Relaxed crystal structures

CdSb2O6 (P42/mnm), relaxed in HSE06:
{"group": "P4_2/mnm", "cell": {"a": 4.806, "c": 9.503}, "sites": [["Cd", "2a", 0, 0, 0], ["Sb", "4e", 0, 0, 0.3318], ["O", "4f", 0.3232, 0.3232, 0], ["O", "8j", 0.2923, 0.2923, 0.3152]]}

CaSb2O6 (P42/mnm), relaxed in HSE06:
{"group": "P4_2/mnm", "cell": {"a": 4.829, "c": 9.538}, "sites": [["Ca", "2a", 0, 0, 0], ["Sb", "4e", 0, 0, 0.332], ["O", "4f", 0.3246, 0.3246, 0], ["O", "8j", 0.2913, 0.2913, 0.314]]}
